Relaxed surfaces of AgAlTeS (Cc)

Miller indices refer to the conventional cell with roughly a = 8.6 Å, b = 8.6 Å, c = 6.9 Å, beta = 126.0°. A slab's termination, or an adsorbate's site, needn't be the most stable one. Unless it was free, the lattice is the bulk crystal's, which may come from another functional.

A (010) slab (10 Ag, 10 Al, 10 S and 10 Te atoms), relaxed in r2SCAN+rVV10 with the first 16 atoms held:
40
Lattice="6.8477 0 0 -1.8848 6.9045 0 0 0 34.0402" pbc="T T F"
S 5.803 0.929 13.608
Al 3.631 0.266 13.68
Te 1.605 4.573 13.891
Ag -0.941 3.451 14.037
Ag -1.883 6.903 15.735
Te 2.547 1.12 15.882
Al 2.689 3.718 16.093
S 4.86 4.381 16.164
Al -0.735 3.718 17.948
S 1.437 4.381 17.876
Te 5.971 1.12 18.158
Ag 1.541 6.903 18.305
Ag 2.483 3.451 20.003
Te 5.029 4.573 20.15
Al 0.207 0.266 20.36
S 2.379 0.929 20.432
Te 2.671 1.243 6.767
S 4.935 4.324 7.668
Ag -1.221 6.759 7.907
Al 2.965 3.346 8.121
S 1.483 4.55 9.306
Ag 3.157 0.557 9.407
Al -0.639 3.732 9.421
Te 5.914 1.153 9.696
Ag 2.505 3.477 11.42
Te 5.063 4.567 11.626
Al 0.206 0.258 11.843
S 2.381 0.928 11.867
Al 3.63 0.258 22.197
S 5.805 0.928 22.173
Te 1.639 4.567 22.414
Ag -0.918 3.477 22.62
Te 2.491 1.153 24.344
Ag 6.581 0.557 24.633
Al 2.785 3.732 24.619
S 4.907 4.55 24.734
Al -0.458 3.346 25.919
Ag 2.203 6.759 26.134
S 1.511 4.324 26.372
Te 6.095 1.243 27.274

A (010) slab (4 Ag, 4 Al, 4 S and 4 Te atoms), relaxed in r2SCAN+rVV10 with the first 8 atoms held:
16
Lattice="6.8477 0 0 -1.8848 6.9045 0 0 0 21.2374" pbc="T T F"
S 1.437 4.381 9.341
Al -0.735 3.718 9.412
Te 5.971 1.12 9.623
Ag 1.541 6.903 9.77
Ag 2.483 3.451 11.468
Te 5.029 4.573 11.614
Al 0.207 0.266 11.825
S 2.379 0.929 11.897
Te 2.907 1.04 7.008
S 4.888 4.318 7.631
Ag -1.125 6.686 7.92
Al 2.97 3.274 8.115
Al 2.028 6.726 13.123
Ag -0.183 3.233 13.317
S 5.831 0.866 13.607
Te 1.965 4.492 14.23

A (010) slab with CO added as an adsorbate (4 Ag, 4 Al, 1 C, 1 O, 4 S and 4 Te atoms), relaxed in r2SCAN+rVV10 with the first 8 atoms held:
18
Lattice="6.8477 0 0 -1.8848 6.9045 0 0 0 21.2374" pbc="T T F"
Te 2.907 1.04 5.758
S 4.888 4.318 6.381
Ag -1.125 6.686 6.67
Al 2.97 3.274 6.865
S 1.437 4.381 8.091
Al -0.735 3.718 8.162
Te 5.971 1.12 8.373
Ag 1.541 6.903 8.52
Te 4.968 4.605 10.331
Ag 2.263 3.753 10.542
Al 0.241 0.302 10.583
S 2.417 1.022 10.643
Ag -0.243 3.375 12.115
Al 3.84 0.122 12.16
S 5.923 0.943 12.401
Te 1.849 4.686 13.163
C 2.923 0.976 13.848
O 2.344 1.256 14.773

A (010) slab with CO added as an adsorbate (4 Ag, 4 Al, 1 C, 1 O, 4 S and 4 Te atoms), relaxed in r2SCAN+rVV10 with the first 8 atoms held:
18
Lattice="6.8477 0 0 -1.8848 6.9045 0 0 0 21.2374" pbc="T T F"
Te 2.907 1.04 5.758
S 4.888 4.318 6.381
Ag -1.125 6.686 6.67
Al 2.97 3.274 6.865
S 1.437 4.381 8.091
Al -0.735 3.718 8.162
Te 5.971 1.12 8.373
Ag 1.541 6.903 8.52
Te 5.06 4.62 10.351
Ag 2.311 4.078 10.523
Al 0.261 0.328 10.585
S 2.4 1.115 10.664
Al 1.968 6.766 11.832
S 5.808 0.832 12.347
Ag -0.902 3.428 12.683
Te 1.587 4.619 13.099
C 4.9 3.898 14.502
O 4.751 4.292 15.551

A (010) slab (4 Ag, 4 Al, 4 S and 4 Te atoms), relaxed in r2SCAN+rVV10 with the first 8 atoms held:
16
Lattice="6.8477 0 0 -1.8848 6.9045 0 0 0 21.2374" pbc="T T F"
Te 2.907 1.04 5.758
S 4.888 4.318 6.381
Ag -1.125 6.686 6.67
Al 2.97 3.274 6.865
S 1.437 4.381 8.091
Al -0.735 3.718 8.162
Te 5.971 1.12 8.373
Ag 1.541 6.903 8.52
Te 4.994 4.608 10.331
Al 0.272 0.303 10.575
Ag 2.227 4.035 10.596
S 2.42 1.078 10.664
Al 2.009 6.808 11.887
Ag -0.254 3.284 12.102
S 5.868 0.865 12.357
Te 1.729 4.701 13.24

A (22-3) slab (12 Ag, 12 Al, 12 S and 12 Te atoms), relaxed in r2SCAN+rVV10 with the first 16 atoms held:
48
Lattice="6.024 0 0 0.3144 16.6629 0 0 0 24.7866" pbc="T T F"
Al 3.516 1.761 11.22
Te 5.093 8.054 11.245
Te 4.914 3.963 11.312
S 5.45 12.263 11.318
Al 3.397 6.073 11.352
Ag 4.046 14.387 11.351
S 5.229 16.65 11.517
Ag 3.658 10.45 11.556
Al 0.65 12.335 13.23
Te 1.913 1.965 13.255
S 2.27 6.174 13.328
Te 2.048 14.537 13.322
Ag 0.865 8.298 13.361
Al 0.531 16.647 13.362
S 2.049 10.562 13.527
Ag 0.477 4.362 13.566
Te 5.063 3.629 6.619
Te 5.238 16.192 6.917
S 5.628 7.726 7.218
S 5.28 12.239 7.599
Al 3.953 1.759 7.818
Ag 4.42 9.761 7.817
Ag 4.108 5.869 7.968
Al 4.218 14.104 8.021
Ag 0.413 4.046 8.961
Al 0.628 7.79 9.133
Ag 0.253 0.103 9.305
S 2.302 1.77 9.318
Te 2.104 10.014 9.26
Te 2.084 14.312 9.331
Al 0.612 12.083 9.386
S 2.067 6.015 9.504
Al 3.527 6.244 15.235
S 5.102 0.004 15.317
Te 4.86 8.434 15.313
Te 5.086 12.557 15.297
S 4.764 4.281 15.405
Al 3.321 10.597 15.459
Ag 3.452 1.97 15.595
Ag 3.337 14.734 15.767
Al 0.656 4.266 16.504
Ag 1.048 8.768 16.81
Al 1.1 16.603 16.761
Ag 1.288 12.819 16.968
Te 2.027 6.215 17.375
S 2.416 10.671 17.429
Te 1.622 2.203 17.696
S 2.023 15.028 17.864
